Relaxed structures: NaLi2Rh3S6

In NaLi2Rh3S6, every S atom was replaced by O, Se or Te. Each began in the structure of NaLi2Rh3S6, and the atoms and the lattice relaxed within its symmetry.

NaLi2Rh3O6 (R-3), unstable to distortion according to a learned potential, relaxed in PBEsol:
{"group": "R-3", "cell": {"a": 5.244, "c": 15.413}, "sites": [["Li", "6c", 0, 0, 0.3333], ["Na", "3a", 0, 0, 0], ["O", "18f", 0.0014, 0.662, 0.9035], ["Rh", "3b", 0, 0, 0.5], ["Rh", "6c", 0, 0, 0.1672]]}

NaLi2Rh3O6 (R-3), unstable to distortion according to a learned potential, relaxed in r2SCAN:
{"group": "R-3", "cell": {"a": 5.243, "c": 15.474}, "sites": [["Li", "6c", 0, 0, 0.3331], ["Na", "3a", 0, 0, 0], ["O", "18f", 0.0019, 0.6614, 0.9046], ["Rh", "3b", 0, 0, 0.5], ["Rh", "6c", 0, 0, 0.167]]}

NaLi2Rh3Se6 (R-3), relaxed in PBEsol:
{"group": "R-3", "cell": {"a": 6.511, "c": 18.215}, "sites": [["Li", "6c", 0, 0, 0.3337], ["Na", "3a", 0, 0, 0], ["Rh", "3b", 0, 0, 0.5], ["Rh", "6c", 0, 0, 0.1653], ["Se", "18f", 0.0023, 0.3406, 0.9008]]}

NaLi2Rh3Se6 (R-3), relaxed in r2SCAN:
{"group": "R-3", "cell": {"a": 6.515, "c": 18.591}, "sites": [["Li", "6c", 0, 0, 0.3338], ["Na", "3a", 0, 0, 0], ["Rh", "3b", 0, 0, 0.5], ["Rh", "6c", 0, 0, 0.1653], ["Se", "18f", 0.0024, 0.6618, 0.9018]]}

NaLi2Rh3Te6 (R-3), relaxed in PBEsol:
{"group": "R-3", "cell": {"a": 7.041, "c": 18.956}, "sites": [["Li", "6c", 0, 0, 0.3347], ["Na", "3a", 0, 0, 0], ["Rh", "3b", 0, 0, 0.5], ["Rh", "6c", 0, 0, 0.1646], ["Te", "18f", 0.0028, 0.3412, 0.9003]]}

NaLi2Rh3Te6 (R-3), relaxed in r2SCAN:
{"group": "R-3", "cell": {"a": 7.041, "c": 19.616}, "sites": [["Li", "6c", 0, 0, 0.3352], ["Na", "3a", 0, 0, 0], ["Rh", "3b", 0, 0, 0.5], ["Rh", "6c", 0, 0, 0.1647], ["Te", "18f", 0.0029, 0.3409, 0.9006]]}

NaLi2Rh3Se6 (R-3), held on the lattice of NaLi2Rh3S6, relaxed in HSE06:
{"group": "R-3", "cell": {"a": 6.159, "c": 17.981}, "sites": [["Li", "6c", 0, 0, 0.3347], ["Na", "3a", 0, 0, 0], ["Rh", "3b", 0, 0, 0.5], ["Rh", "6c", 0, 0, 0.1638], ["Se", "18f", 0.0047, 0.6591, 0.9067]]}

NaLi2Rh3Se6 (R-3), held on the lattice of NaLi2Rh3S6, relaxed in PBEsol:
{"group": "R-3", "cell": {"a": 6.176, "c": 17.665}, "sites": [["Li", "6c", 0, 0, 0.3347], ["Na", "3a", 0, 0, 0], ["Rh", "3b", 0, 0, 0.5], ["Rh", "6c", 0, 0, 0.1636], ["Se", "18f", 0.0047, 0.659, 0.907]]}

NaLi2Rh3Se6 (R-3), held on the lattice of NaLi2Rh3S6, relaxed in r2SCAN:
{"group": "R-3", "cell": {"a": 6.192, "c": 17.934}, "sites": [["Li", "6c", 0, 0, 0.3346], ["Na", "3a", 0, 0, 0], ["Rh", "3b", 0, 0, 0.5], ["Rh", "6c", 0, 0, 0.164], ["Se", "18f", 0.0041, 0.3446, 0.9073]]}
